Relaxed crystal structures

NaGdIn2Br6 (C2), relaxed in r2SCAN:
{"group": "C2", "cell": {"a": 7.751, "b": 13.217, "c": 7.816, "beta": 107.3}, "sites": [["Na", "2a", 0, 0, 0], ["Gd", "2a", 0, 0.6688, 0], ["In", "2a", 0, 0.3304, 0], ["In", "2b", 0, 0.4876, 0.5], ["Br", "4c", 0.1978, 0.8267, 0.2151], ["Br", "4c", 0.2294, 0.6509, 0.7755], ["Br", "4c", 0.2333, 0.5218, 0.216]]}

CsInBr3 (Fm-3m), relaxed in r2SCAN:
{"group": "Fm-3m", "cell": {"a": 11.528}, "sites": [["Cs", "8c", 0.25, 0.25, 0.25], ["In", "4a", 0, 0, 0], ["In", "4b", 0.5, 0.5, 0.5], ["Br", "24e", 0.2345, 0, 0]]}

InBr2 (I41/a), relaxed in r2SCAN:
{"group": "I4_1/a", "origin": 2, "cell": {"a": 7.254, "c": 16.395}, "sites": [["In", "4a", 0, 0.25, 0.125], ["In", "4b", 0, 0.25, 0.625], ["Br", "16f", 0.1569, 0.0014, 0.2089]]}

InBr2 (I-4), relaxed in r2SCAN:
{"group": "I-4", "cell": {"a": 8.371, "c": 6.426}, "sites": [["In", "2a", 0, 0, 0], ["In", "2c", 0, 0.5, 0.25], ["Br", "8g", 0.1957, 0.3525, 1.0214]]}

Cs2In3Br9 (P-3m1), relaxed in r2SCAN:
{"group": "P-3m1", "cell": {"a": 7.665, "c": 9.546}, "sites": [["In", "1a", 0, 0, 0], ["Cs", "2d", "1/3", "2/3", 0.6595], ["In", "2d", "1/3", "2/3", 0.1862], ["Br", "3e", 0.5, 0, 0], ["Br", "6i", 0.1639, 0.3278, 0.3196]]}

CsLiIn2Br6 (F-43m), relaxed in r2SCAN:
{"group": "F-43m", "cell": {"a": 10.811}, "sites": [["In", "4a", 0, 0, 0], ["Li", "4b", 0.5, 0.5, 0.5], ["Cs", "4c", 0.25, 0.25, 0.25], ["In", "4d", 0.75, 0.75, 0.75], ["Br", "24f", 0.2479, 0, 0]]}

Cs3Li2In3Br12 (P-4m2), relaxed in r2SCAN:
{"group": "P-4m2", "cell": {"a": 7.693, "c": 10.864}, "sites": [["In", "1a", 0, 0, 0], ["Cs", "1b", 0.5, 0.5, 0], ["Cs", "1c", 0.5, 0.5, 0.5], ["Cs", "1d", 0, 0, 0.5], ["In", "2g", 0, 0.5, 0.2476], ["Li", "2g", 0, 0.5, 0.7505], ["Br", "2g", 0, 0.5, 0.001], ["Br", "2g", 0, 0.5, 0.4954], ["Br", "8l", 0.2445, 0.2505, 0.2459]]}

Mg2In3Br11 (R-3m), relaxed in r2SCAN:
{"group": "R-3m", "cell": {"a": 7.638, "c": 35.082}, "sites": [["In", "3a", 0, 0, 0], ["In", "6c", 0, 0, 0.1196], ["Mg", "6c", 0, 0, 0.3706], ["Br", "9e", 0.5, 0, 0], ["Br", "18h", 0.1759, 0.3518, 0.0906], ["Br", "6c", 0, 0, 0.1895]]}

Cs3Na2In3Br12 (P-4m2), relaxed in r2SCAN:
{"group": "P-4m2", "cell": {"a": 7.863, "c": 11.113}, "sites": [["In", "1a", 0, 0, 0], ["Cs", "1b", 0.5, 0.5, 0], ["Cs", "1c", 0.5, 0.5, 0.5], ["Cs", "1d", 0, 0, 0.5], ["In", "2g", 0, 0.5, 0.2467], ["Na", "2g", 0, 0.5, 0.7483], ["Br", "2g", 0, 0.5, 0.0066], ["Br", "2g", 0, 0.5, 0.4887], ["Br", "8l", 0.2389, 0.2567, 0.2457]]}

Cs3Li2In3Br12 (Pm), relaxed in r2SCAN:
{"group": "Pm", "cell": {"a": 7.739, "b": 7.707, "c": 10.867, "beta": 89.67}, "sites": [["In", "1a", 0.04, 0, 0.035], ["Cs", "1b", 0.4649, 0.5, 0.0254], ["Cs", "1b", 0.4587, 0.5, 0.5258], ["Cs", "1a", -0.0444, 0, 0.5267], ["In", "1b", -0.0424, 0.5, 0.2729], ["In", "1a", 0.4595, 0, 0.7748], ["Li", "1b", -0.0422, 0.5, 0.7778], ["Li", "1a", 0.4764, 0, 0.2764], ["Br", "1b", -0.0429, 0.5, 0.027], ["Br", "1a", 0.4502, 0, 1.025], ["Br", "1b", -0.0328, 0.5, 0.521], ["Br", "1a", 0.4476, 0, 0.5276], ["Br", "2c", 0.2021, 0.2501, 0.2684], ["Br", "2c", 0.712, 0.254, 0.2778], ["Br", "2c", 0.2078, 0.243, 0.7828], ["Br", "2c", 0.7005, 0.2468, 0.7735]]}
